Relaxed structures from a DFT study of B substituting for Si at the coincidence interface of B20 CoSi(001) with O-terminated α-quartz SiO2(0001)

They can include metastable forms and reference structures, such as a clean host or a free molecule. Learned potentials proposed many of the starting structures, and made any amorphous part.

A periodic cell (BCo81O84Si115, net moment 24.1 μB), relaxed in r2SCAN with the first 53 atoms held:
281
Lattice="8.7644 0 0 -4.3822 17.5288 0 0.4487 0.4788 22.386" pbc="T T T"
Si 4.961 2.106 0.055
Si 5.24 7.024 0.192
Co 1.742 8.999 0.379
Si 0.798 11.449 0.407
Si 0.875 2.585 0.453
Si -3.545 15.672 0.505
Si 0.904 15.664 0.513
Co 1.72 0.313 0.612
Co 6.08 4.742 0.554
Co 1.71 4.808 0.555
Si 0.775 6.864 0.585
Co 6.117 9.206 0.722
Co 1.696 13.531 0.729
Co 6.09 0.322 0.773
Co -2.66 13.545 0.801
Si -0.496 4.602 1.247
Si 8.269 0.207 1.279
Si -0.508 8.976 1.32
Si 3.877 13.313 1.329
Si 3.868 0.141 1.441
Co 3.057 2.437 1.383
Si 3.843 4.599 1.356
Co -1.408 6.84 1.446
Co 3.075 6.915 1.446
Si 3.875 9.056 1.356
Co -1.292 11.284 1.366
Si -0.504 13.457 1.439
Co 7.423 2.461 1.516
Co 2.893 11.208 1.535
Co -1.381 15.606 1.588
Co 3.031 15.618 1.562
Si 5.923 9.866 20.24
Si 1.779 1.91 20.289
Si 1.935 6.838 20.293
Si 1.665 12.05 20.29
Si -2.712 14.77 20.303
Si 1.408 17.558 20.334
Si 5.902 5.007 20.362
O 5.599 11.293 20.96
O 2.257 5.487 21.055
O 2.32 0.68 21.152
O 5.605 1.396 21.216
O 0.958 2.953 21.24
O -2.026 13.551 21.185
O 5.63 6.295 21.336
O 5.339 15.816 21.296
O 1.158 16.252 21.252
O 1.503 8 21.426
O 6.083 8.739 21.401
O 1.635 10.843 21.438
O 1.351 13.187 21.415
O 6.093 3.86 21.544
Si -2.283 12.115 22.076
Co 0.815 1.562 2.697
Si 1.702 3.8 2.692
Si 6.032 3.771 2.681
Co 0.808 5.927 2.728
Co 5.171 5.915 2.716
Si 1.687 8.174 2.707
Si 6.028 8.151 2.748
Co 0.77 10.277 2.671
Co 5.184 1.571 2.753
Co 5.175 10.336 2.797
Si -2.736 12.515 2.783
Si 1.652 12.556 2.796
Co 5.147 14.699 2.805
Si -2.723 16.944 2.784
Si 1.684 16.928 2.804
Co 0.788 14.71 2.852
Si -1.337 5.961 3.533
Si -1.367 10.351 3.541
Si 3.039 1.589 3.56
Si 7.438 1.585 3.567
Co -0.421 3.711 3.639
Co 3.932 3.712 3.619
Si 3.042 5.971 3.552
Co -0.439 8.111 3.635
Co 3.929 8.104 3.648
Si 3.034 10.345 3.587
Si -1.361 14.728 3.647
Si 3.033 14.729 3.626
Co -0.453 12.47 3.683
Co 3.904 12.485 3.724
Co -0.431 16.875 3.712
Co 3.932 16.871 3.703
Co 1.727 0.28 4.931
Co 6.136 0.278 4.938
Co 1.74 4.636 4.885
Co 6.129 4.624 4.852
Si 0.859 6.772 4.946
Si 5.237 6.763 4.945
Co 1.721 9.049 4.893
Co 6.089 9.021 4.907
Si 0.879 2.406 4.964
Si 5.235 2.408 4.954
Si 0.832 11.159 4.988
Si 5.244 11.176 5.001
Co -2.679 13.421 4.959
Co 1.727 13.405 4.964
Si -3.546 15.554 5.032
Si 0.846 15.555 5.058
Si 3.847 0.209 5.848
Si 8.253 0.209 5.836
Co 3.018 2.428 5.844
Co 7.365 2.466 5.804
Si -0.506 4.607 5.751
Si 3.869 4.579 5.759
Co -1.386 6.821 5.782
Co 2.99 6.824 5.811
Si -0.545 8.984 5.765
Si 3.854 8.96 5.788
Si -0.513 13.376 5.831
Co -1.386 11.226 5.866
Co 2.947 11.248 5.88
Si 3.835 13.387 5.867
Co -1.397 15.62 5.857
Co 2.964 15.629 5.909
Co 0.768 1.54 7.103
Co 5.223 1.503 7.073
Si 1.69 3.74 7.138
Co 0.824 5.901 7.092
Co 5.183 5.888 7.073
Si 6.043 8.135 7.115
Co 0.818 10.234 7.088
Co 5.126 10.297 7.117
Si 6.086 3.731 7.207
Si 1.688 8.118 7.163
Si -2.732 12.536 7.197
Co 0.888 14.679 7.208
Co 5.077 14.715 7.211
Si -2.702 16.952 7.213
Si 1.68 16.947 7.342
Si 1.667 12.508 7.36
B 2.911 14.941 7.809
Si 3.032 5.94 7.949
Si 7.45 5.987 7.939
Si -1.399 14.695 7.862
Si 7.403 1.528 7.968
Si 3.169 1.582 8.049
Co 3.936 3.717 7.966
Co -0.427 3.774 7.953
Co -0.458 8.093 7.952
Si 2.99 10.302 7.976
Si -1.249 10.409 8.044
Co 3.891 8.065 8.059
Co 3.908 12.523 8.056
Co -0.512 12.606 8.064
Co 3.915 16.881 8.129
Co -0.483 16.837 8.191
Co 1.696 0.432 9.24
Co 6.159 4.718 9.242
Co 6.121 9.052 9.175
Co 1.7 4.625 9.291
Si 5.298 6.81 9.343
Co -2.735 13.394 9.323
Co 1.734 8.922 9.379
Co 1.801 15.935 9.394
Si 0.684 2.423 9.533
Si 0.81 6.801 9.458
Co 0.653 11.095 9.508
Si 5.223 11.104 9.459
Co 3.853 14.755 9.495
Si -2.907 15.748 9.53
Co 5.426 0.839 9.622
Co 1.827 13.294 9.589
Co 7.143 2.658 9.837
Co -0.255 14.597 9.78
Si 4.029 4.718 9.936
Si -0.533 9.083 10.031
Co 2.956 11.051 10.038
Co -1.339 6.974 10.136
Co 3.026 2.492 10.209
Si -0.513 4.715 10.194
Co 2.962 6.685 10.239
Si 4.008 9.025 10.167
Si 3.215 17.684 10.18
Si -1.003 12.419 10.398
Si -0.878 17.597 10.486
Si 4.075 12.855 10.624
Si 1.683 14.818 11.295
Si 5.689 2.136 11.408
Si 1.88 5.114 11.438
Si 1.615 10.035 11.471
O 4.02 8.04 11.584
O 3.797 17.669 11.741
O 0.19 4.943 11.909
O 4.263 2.817 11.984
O 7.095 6.782 12.009
O -1.287 12.115 12
O 0.187 14.898 12.038
O -1.171 17.057 12.035
O 4.381 12.889 12.239
O 0.156 9.97 12.276
O 2.61 14.793 12.635
O 6.487 1.849 12.82
O 2.513 4.538 12.825
O 2.49 9.678 12.828
Si -0.709 5.976 12.952
Si 7.85 0.98 13.094
Si 3.616 8.562 13.096
Si -0.581 11.159 13.102
Si -0.485 15.995 13.051
Si 3.631 3.494 13.342
Si 3.664 13.803 13.356
O 0.327 1.915 13.575
O 0.447 6.832 13.687
O 4.869 9.23 13.821
O 0.473 12.055 13.927
O 0.597 16.795 13.93
O 7.337 4.988 14.007
O 3.013 7.362 13.992
O -1.464 15.19 14.035
O 4.766 4.272 14.142
O -1.583 10.41 14.09
O 4.753 14.724 14.067
O 2.895 2.339 14.179
O 3.118 17.508 14.311
O 2.945 12.846 14.427
Si 1.419 2.011 14.78
Si 1.62 7.047 14.773
Si 6.026 9.619 14.865
Si -2.674 14.629 14.942
Si 6.126 4.547 14.973
Si 1.744 17.067 15.036
Si 1.598 12.248 15.069
O 1.486 0.575 15.494
O -2.423 13.109 15.455
O 1.817 5.711 15.638
O 6.569 8.261 15.557
O 6.538 3.189 15.728
O 1.223 8.287 15.724
O 1.965 10.831 15.734
O 1.072 3.178 15.843
O 2.067 15.699 15.822
O 5.624 0.711 16.034
O 5.822 5.74 16.015
O 5.486 10.634 16.003
O 1.043 13.283 16.185
O -2.901 15.545 16.238
Si 1.484 9.588 16.636
Si 5.86 12.083 16.622
Si 1.421 4.529 16.665
Si 6.107 7.182 16.676
Si -2.997 17.075 16.73
Si 5.999 2.095 16.796
Si 1.471 14.669 16.913
O 4.73 7.69 17.347
O 4.509 12.611 17.328
O 0.104 9.994 17.369
O 4.695 2.688 17.528
O 0.088 4.923 17.488
O 4.362 17.241 17.511
O 2.691 4.368 17.645
O 0.162 15.335 17.564
O 2.636 9.285 17.717
O -1.696 11.925 17.697
O -1.699 17.305 17.657
O 7.188 1.841 17.85
O 7.282 7.04 17.777
O 2.619 14.359 18.01
Si 3.819 8.464 18.429
Si -0.632 10.953 18.435
Si 3.784 3.572 18.529
Si -0.528 5.978 18.549
Si 3.778 13.37 18.549
Si -0.673 16.376 18.485
Si 8.168 0.786 18.587
O 0.696 1.55 19.136
O 0.347 17.444 19.131
O 4.732 9.533 19.23
O 0.462 11.848 19.229
O 4.752 4.631 19.314
O 0.67 6.77 19.265
O 4.908 14.186 19.338
O 3.205 7.409 19.465
O -1.428 10.002 19.476
O 3.054 12.272 19.513
O -1.508 15.449 19.499
O 3.047 2.636 19.585
O 7.314 5.181 19.618
O 2.915 17.567 19.727

A periodic cell (BCo81O84Si115, net moment 21.9 μB), relaxed in r2SCAN with the first 53 atoms held:
281
Lattice="8.7644 0 0 -4.3822 17.5288 0 0.4487 0.4788 22.386" pbc="T T T"
Si 4.961 2.106 0.055
Si 5.24 7.024 0.192
Co 1.742 8.999 0.379
Si 0.798 11.449 0.407
Si 0.875 2.585 0.453
Si -3.545 15.672 0.505
Si 0.904 15.664 0.513
Co 1.72 0.313 0.612
Co 6.08 4.742 0.554
Co 1.71 4.808 0.555
Si 0.775 6.864 0.585
Co 6.117 9.206 0.722
Co 1.696 13.531 0.729
Co 6.09 0.322 0.773
Co -2.66 13.545 0.801
Si -0.496 4.602 1.247
Si 8.269 0.207 1.279
Si -0.508 8.976 1.32
Si 3.877 13.313 1.329
Si 3.868 0.141 1.441
Co 3.057 2.437 1.383
Si 3.843 4.599 1.356
Co -1.408 6.84 1.446
Co 3.075 6.915 1.446
Si 3.875 9.056 1.356
Co -1.292 11.284 1.366
Si -0.504 13.457 1.439
Co 7.423 2.461 1.516
Co 2.893 11.208 1.535
Co -1.381 15.606 1.588
Co 3.031 15.618 1.562
Si 5.923 9.866 20.24
Si 1.779 1.91 20.289
Si 1.935 6.838 20.293
Si 1.665 12.05 20.29
Si -2.712 14.77 20.303
Si 1.408 17.558 20.334
Si 5.902 5.007 20.362
O 5.599 11.293 20.96
O 2.257 5.487 21.055
O 2.32 0.68 21.152
O 5.605 1.396 21.216
O 0.958 2.953 21.24
O -2.026 13.551 21.185
O 5.63 6.295 21.336
O 5.339 15.816 21.296
O 1.158 16.252 21.252
O 1.503 8 21.426
O 6.083 8.739 21.401
O 1.635 10.843 21.438
O 1.351 13.187 21.415
O 6.093 3.86 21.544
Si -2.283 12.115 22.076
Co 0.811 1.562 2.697
Si 1.702 3.803 2.695
Si 6.032 3.775 2.684
Co 0.808 5.928 2.732
Co 5.17 5.917 2.719
Si 1.687 8.172 2.713
Co 0.771 10.277 2.669
Co 5.18 1.575 2.754
Si 6.03 8.15 2.752
Co 5.174 10.33 2.799
Si -2.74 12.509 2.777
Si 1.659 12.557 2.797
Co 5.147 14.703 2.798
Si -2.721 16.947 2.78
Si 1.679 16.928 2.801
Co 0.787 14.707 2.855
Si -1.338 5.964 3.538
Si -1.366 10.345 3.542
Si 3.036 1.595 3.56
Si 7.431 1.595 3.568
Co -0.422 3.717 3.642
Co 3.93 3.718 3.623
Si 3.043 5.975 3.558
Co -0.439 8.108 3.637
Si 3.032 10.342 3.592
Si -1.361 14.729 3.645
Si 3.036 14.728 3.622
Co 3.931 8.106 3.656
Co -0.437 12.465 3.685
Co 3.899 12.475 3.717
Co -0.436 16.878 3.711
Co 3.931 16.878 3.701
Co 1.721 0.287 4.921
Co 6.126 0.281 4.925
Co 1.738 4.642 4.891
Co 6.124 4.634 4.859
Co 1.724 9.044 4.898
Co 6.087 9.019 4.915
Co -2.666 13.402 4.938
Si 0.87 2.41 4.972
Si 5.226 2.414 4.96
Si 0.862 6.777 4.956
Si 5.236 6.768 4.958
Si 0.839 11.151 4.997
Si 5.238 11.166 5.008
Co 1.734 13.423 4.978
Si -3.533 15.556 5.006
Si 0.839 15.563 5.065
Si 3.83 0.216 5.846
Si 8.248 0.241 5.813
Co 3.004 2.434 5.84
Co 7.353 2.477 5.798
Si -0.507 4.612 5.763
Si 3.868 4.586 5.77
Co -1.387 6.822 5.793
Co 2.995 6.833 5.827
Si -0.539 8.979 5.77
Si 3.851 8.971 5.807
Co -1.391 11.198 5.842
Si -0.522 13.367 5.826
Si 3.855 13.359 5.849
Co 2.954 11.248 5.897
Co -1.4 15.63 5.854
Co 2.96 15.633 5.896
Co 0.783 1.544 7.117
Co 5.188 1.514 7.072
Si 1.692 3.746 7.143
Co 0.837 5.908 7.106
Co 5.188 5.894 7.093
Si 6.051 8.147 7.137
Co 0.831 10.234 7.088
Co 5.125 10.299 7.141
Co 5.13 14.688 7.11
Si 6.08 3.733 7.219
Si 1.707 8.136 7.184
Si -2.72 12.528 7.195
Co 0.843 14.691 7.209
Si -2.741 16.899 7.246
Si 1.646 16.946 7.328
Si 1.647 12.497 7.369
Si -1.385 14.683 7.868
Si 3.119 1.575 8.049
Si 7.368 1.555 7.951
Co 3.928 3.712 7.972
Co -0.419 3.783 7.969
Si 3.042 5.957 7.966
Si 7.458 5.991 7.952
Co -0.446 8.09 7.955
Co -0.537 12.54 7.988
Co 3.861 16.945 7.997
Co 3.902 8.101 8.104
Si -1.226 10.411 8.054
Si 2.991 10.353 8.061
Co 3.919 12.487 8.091
Si 3.073 14.724 8.095
Co -0.5 16.849 8.165
Co 6.16 9.08 9.197
Co 1.685 0.334 9.28
Co 1.726 4.616 9.304
Co 6.177 4.711 9.261
Co -2.633 13.468 9.286
Si 5.318 6.822 9.357
Co 1.779 8.947 9.427
Si 0.718 2.39 9.51
Si 0.837 6.815 9.463
Co 0.783 11.145 9.469
Si 5.328 11.197 9.466
Co 1.755 13.419 9.543
Co 1.841 16.023 9.523
B -2.128 15.901 9.593
Co 5.584 0.748 9.659
Co 4.71 15.589 9.733
Co 7.205 2.648 9.857
Si 4.044 4.716 9.936
Co -0.358 14.93 9.866
Si -0.486 9.076 10.03
Co -1.316 6.979 10.143
Si 7.939 0.259 10.229
Co 3.037 2.43 10.22
Si -0.483 4.726 10.197
Co 2.985 6.699 10.246
Si 4.061 9.082 10.203
Co 3.059 11.174 10.191
Si -0.793 12.625 10.341
Si 4.053 13.408 10.274
Si -0.793 17.491 10.507
Si 5.738 2.123 11.419
Si 1.904 5.129 11.444
Si 1.617 9.985 11.446
Si 1.574 14.783 11.358
O 4.059 8.072 11.607
O 4.08 12.75 11.842
O 0.219 4.954 11.918
O -1.17 12.195 11.91
O 3.92 17.722 11.858
O 4.287 2.784 11.977
O 7.124 6.797 12.019
O -1.097 17.168 12.124
O 0.119 9.954 12.191
O 0.144 14.918 12.193
O 2.605 14.741 12.63
O 6.524 1.875 12.847
O 2.556 4.541 12.814
O 2.453 9.666 12.835
Si -0.673 5.993 12.957
Si -0.564 11.184 13.02
Si 3.619 8.585 13.11
Si 3.67 13.637 13.149
Si 7.901 1.048 13.169
Si -0.464 16.091 13.154
Si 3.677 3.5 13.332
O 0.349 2.024 13.637
O 0.488 6.857 13.678
O 4.944 14.418 13.715
O 4.842 9.301 13.839
O 0.528 12.002 13.877
O 7.391 5.013 14.03
O 3.045 7.38 14.015
O -1.616 10.474 13.99
O 0.669 16.857 13.992
O 4.826 4.294 14.096
O 2.94 2.384 14.217
O -1.456 15.354 14.178
O 3.039 12.701 14.295
O 3.18 17.585 14.398
Si 1.465 2.057 14.82
Si 1.647 7.057 14.781
Si 6.043 9.675 14.835
Si -2.716 14.625 14.863
Si 6.156 4.585 14.97
Si 1.671 12.21 14.999
Si 1.803 17.122 15.103
O 1.526 0.605 15.491
O 6.585 8.315 15.531
O -2.366 13.181 15.517
O 1.843 5.713 15.632
O 1.232 8.282 15.745
O 1.995 10.816 15.73
O 6.549 3.24 15.758
O 1.117 3.188 15.916
O 2.128 15.75 15.875
O 5.826 5.796 15.983
O 5.545 10.687 15.989
O -3.264 15.57 16.042
O 5.66 0.754 16.101
O 1.158 13.306 16.073
Si 1.486 9.594 16.643
Si 5.889 12.126 16.639
Si 1.426 4.568 16.692
Si 6.11 7.235 16.652
Si -3.083 17.049 16.66
Si 6 2.158 16.833
Si 1.512 14.663 16.891
O 4.724 7.736 17.317
O 0.095 10.017 17.349
O 4.515 12.61 17.33
O 4.664 2.742 17.514
O 0.07 4.98 17.464
O 0.175 15.269 17.549
O 4.31 17.319 17.471
O -1.75 17.114 17.57
O 2.668 4.44 17.71
O 2.617 9.302 17.746
O -1.688 11.955 17.732
O 7.267 7.085 17.773
O 7.166 1.931 17.922
O 2.618 14.337 18.021
Si 3.814 8.472 18.428
Si -0.631 10.957 18.439
Si 3.765 3.603 18.545
Si -0.544 6.016 18.543
Si -0.667 16.316 18.462
Si 8.151 0.832 18.589
Si 3.784 13.36 18.556
O 0.706 1.549 19.134
O 0.334 17.409 19.12
O 4.729 9.532 19.235
O 0.473 11.844 19.225
O 4.743 4.644 19.33
O 0.66 6.786 19.272
O 4.912 14.192 19.332
O 3.205 7.4 19.453
O -1.427 9.999 19.473
O 3.063 12.265 19.526
O -1.483 15.419 19.516
O 3.049 2.632 19.584
O 7.302 5.199 19.601
O 2.909 17.579 19.717

A slab (BCo81O84Si115, net moment 20 μB), relaxed in r2SCAN with the first 53 atoms held:
281
Lattice="8.7644 0 0 -4.3822 17.5288 0 0 0 35.24" pbc="T T F"
Si 1.779 1.91 15.223
Si 1.935 6.838 15.227
Si 5.923 9.866 15.174
Si 1.665 12.05 15.224
Si -2.712 14.77 15.237
Si 5.79 0.029 15.268
Si 5.902 5.007 15.296
O 5.599 11.293 15.894
O 2.257 5.487 15.989
O 2.32 0.68 16.086
O -2.026 13.551 16.119
O 5.605 1.396 16.151
O 0.958 2.953 16.174
O -3.425 15.816 16.23
O 1.158 16.252 16.186
O 5.63 6.295 16.271
O 6.083 8.739 16.335
O 1.351 13.187 16.349
O 1.503 8 16.36
O 1.635 10.843 16.373
O 6.093 3.86 16.478
Si -2.283 12.115 17.011
Si 5.41 2.585 17.376
Si 5.689 7.503 17.513
Co 2.191 9.478 17.699
Si 1.246 11.928 17.727
Si 1.324 3.064 17.773
Si 1.353 16.142 17.834
Si -3.097 16.15 17.826
Co 2.169 0.791 17.932
Co 6.529 5.221 17.875
Co 2.159 5.287 17.875
Si 1.224 7.343 17.906
Co -2.199 9.685 18.043
Co 2.145 14.01 18.05
Co 6.538 0.801 18.093
Co -2.212 14.024 18.121
Si -0.047 0.686 18.599
Si -0.047 5.081 18.567
Si -0.059 9.455 18.641
Si 4.325 13.792 18.649
Co 3.506 2.916 18.703
Si 4.292 5.077 18.677
Si 4.324 9.534 18.676
Co -0.844 11.763 18.687
Si 4.316 0.619 18.761
Co 7.871 2.94 18.836
Co -0.959 7.318 18.767
Co 3.523 7.393 18.766
Si -0.055 13.936 18.759
Co 3.342 11.687 18.855
Co -0.933 16.084 18.909
Co 3.48 16.097 18.883
O 3.841 3.487 6.535
O -0.764 5.776 6.505
O 3.693 8.123 6.609
O -0.446 11.111 6.554
O -0.419 16.067 6.571
O 7.139 1.264 6.73
O 3.521 12.846 6.78
O 1.089 4.451 7.743
O 6.397 2.262 7.75
O 1.151 9.531 7.786
O 1.087 14.437 7.924
O 2.408 15.051 7.93
O 2.388 5.027 8.041
Si -0.182 5.532 7.991
Si 3.531 3.782 8.099
Si 3.533 8.796 8.069
O 2.458 10.094 8.078
Si -0.072 10.656 8.055
Si 3.469 13.754 8.111
Si -0.097 15.619 8.084
Si 7.651 1.362 8.265
O 4.855 14.469 8.531
O 0.301 1.998 8.612
O 4.867 9.465 8.675
O 0.431 6.811 8.757
O -1.313 9.948 8.8
O -1.333 14.915 8.844
O 2.895 2.529 8.911
O 4.759 4.415 8.931
O 7.416 4.905 8.92
O 0.47 11.812 9.04
O 0.452 16.803 9.039
O 3.004 7.638 9.071
O 7.364 0.179 9.311
O 2.987 12.822 9.342
Si 6.145 9.565 9.647
Si -2.713 14.601 9.602
Si 1.508 2.204 9.67
Si 6.116 4.525 9.793
Si 1.614 7.203 9.771
Si 1.659 12.229 10.035
Si 1.665 17.111 10.046
O 6.437 8.155 10.388
O -2.513 13.229 10.438
O 1.639 0.853 10.523
O 6.431 3.108 10.525
O 1.103 8.469 10.636
O 1.171 3.424 10.674
O -3.091 15.764 10.655
O 1.897 5.987 10.796
O 5.814 10.659 10.798
O 2.122 15.777 10.828
O 5.87 5.642 10.944
O 2.118 10.943 10.901
O 5.527 0.692 11.107
O 1.069 13.346 11.056
Si -2.835 12.091 11.518
Si -2.983 17.126 11.494
Si 1.474 4.679 11.625
Si 6.088 7.114 11.559
Si 1.508 9.652 11.632
Si 5.981 2.113 11.721
Si 1.546 14.668 11.843
O 4.738 7.595 12.314
O 4.555 12.427 12.312
O 0.132 10.047 12.375
O 4.411 17.275 12.367
O 4.737 2.747 12.518
O 0.106 4.935 12.455
O -1.69 17.08 12.46
O 2.697 4.411 12.642
O -1.653 12.008 12.64
O 0.275 15.271 12.621
O 7.24 1.89 12.716
O -1.48 7.049 12.665
O 2.623 9.183 12.695
O 2.721 14.287 12.89
Si 8.182 0.793 13.448
Si 3.841 8.4 13.371
Si -0.636 11.01 13.387
Si -0.649 16.325 13.415
Si 3.781 3.595 13.49
Si -0.536 6.007 13.468
Si 3.833 13.281 13.467
O 0.699 1.52 14.086
O 0.285 17.456 14.109
O 0.655 6.791 14.223
O 4.749 9.492 14.164
O 0.442 11.906 14.204
O 4.721 4.652 14.303
O 4.942 14.137 14.266
O -1.428 10.051 14.433
O 3.053 2.634 14.54
O 3.241 7.378 14.455
O 3.068 12.245 14.478
O -1.494 15.453 14.476
O 7.267 0.054 14.585
O 7.304 5.21 14.551
Co 1.253 2.033 20.028
Si 2.148 4.281 20.022
Si 6.481 4.25 20.012
Co 5.618 6.392 20.04
Si 2.133 8.646 20.032
Co 1.219 10.749 19.994
Co 5.624 2.051 20.085
Co 1.258 6.406 20.058
Si 6.478 8.623 20.071
Co 5.623 10.803 20.115
Si -2.292 12.989 20.094
Si 2.106 13.034 20.112
Co -3.164 15.188 20.118
Si -2.281 17.411 20.11
Si 2.135 17.417 20.125
Co 1.238 15.193 20.166
Si 3.482 2.082 20.882
Si 7.88 2.076 20.905
Si -0.889 6.438 20.863
Si 3.488 6.448 20.882
Si -0.92 10.823 20.86
Si 3.484 10.818 20.906
Si 3.492 15.203 20.942
Co 0.025 4.188 20.974
Co 4.379 4.198 20.954
Co 0.009 8.585 20.971
Co 4.377 8.576 20.981
Co 0.002 12.944 20.997
Co 4.353 12.945 21.028
Si -0.916 15.205 20.97
Co 0.006 17.352 21.044
Co 4.382 17.358 21.035
Co 2.183 0.754 22.24
Co 2.183 5.12 22.231
Co 6.569 5.114 22.19
Co -2.221 9.49 22.23
Co 2.173 9.529 22.222
Co 6.576 0.771 22.263
Si 1.317 2.887 22.307
Si 5.677 2.893 22.301
Si 5.688 7.245 22.286
Si 1.307 7.25 22.279
Si 1.276 11.629 22.302
Si 5.694 11.638 22.322
Co -2.207 13.872 22.263
Co 2.184 13.878 22.274
Si -3.069 16.023 22.334
Si 1.297 16.036 22.357
Si -0.066 5.081 23.099
Si 4.317 5.076 23.101
Co -0.943 7.302 23.137
Si 4.316 9.442 23.123
Si -0.101 9.458 23.102
Si -0.094 13.834 23.142
Si 4.32 13.839 23.148
Si -0.063 0.706 23.159
Si 4.296 0.71 23.16
Co 3.456 2.934 23.162
Co 7.797 2.95 23.17
Co 3.438 7.309 23.155
Co -0.947 11.668 23.172
Co 3.418 11.694 23.181
Co -0.947 16.117 23.228
Co 3.411 16.091 23.184
Co 1.263 2.026 24.449
Co 5.635 2.004 24.445
Co 1.254 6.381 24.424
Co 5.637 6.373 24.433
Co 1.249 10.739 24.413
Co -3.129 15.134 24.436
Si 2.136 4.241 24.499
Si 6.529 4.259 24.533
Si 2.154 8.638 24.483
Si 6.504 8.614 24.505
Co 5.597 10.758 24.458
Si -2.239 12.988 24.541
Si 2.099 12.959 24.535
Co 1.233 15.155 24.459
Si -2.279 17.369 24.624
Si 2.125 17.373 24.608
Si 3.484 2.089 25.326
Si 7.898 2.062 25.329
Co 0.011 4.217 25.348
Si -0.868 6.448 25.321
Si 3.528 6.445 25.328
Co -0.009 8.596 25.289
Co -0.039 12.989 25.314
Co 4.337 17.397 25.34
Co 4.399 4.221 25.35
Co 4.374 8.573 25.359
Si -0.831 10.857 25.422
Si 3.473 10.855 25.372
Co 4.391 12.945 25.35
Si -0.903 15.187 25.383
Si 3.561 15.254 25.371
Co -0.016 17.366 25.394
Co 2.218 13.907 26.534
Co 2.19 5.147 26.595
Co 6.576 5.178 26.628
Si 1.305 7.353 26.64
Co -2.222 9.512 26.6
Co 2.184 9.509 26.609
Co 2.235 0.795 26.698
Co 6.557 0.807 26.664
Co -2.191 13.792 26.689
Si 1.307 2.926 26.888
Si 5.701 2.999 26.928
Si 5.66 7.29 26.934
Si 5.67 11.63 26.9
Co -3.15 16.014 26.869
Co 1.035 11.537 26.971
Co 0.958 15.984 27.131
Si -0.001 0.742 27.469
Si 4.446 0.901 27.495
Co 7.883 2.94 27.456
Co 3.505 3.011 27.47
Si 4.334 5.166 27.527
Co 3.412 7.313 27.491
Co -0.844 7.354 27.489
Si -0.099 9.529 27.473
Si 4.321 9.499 27.52
Co 3.393 11.808 27.48
Si -0.019 13.726 27.489
Si 4.374 13.974 27.491
Co 3.263 16.185 27.517
Si -0.066 5.065 27.593
Si -1.158 16.307 27.654
B 1.713 12.818 28.252
Si 1.57 6.366 28.747
Si 2.099 14.701 28.817
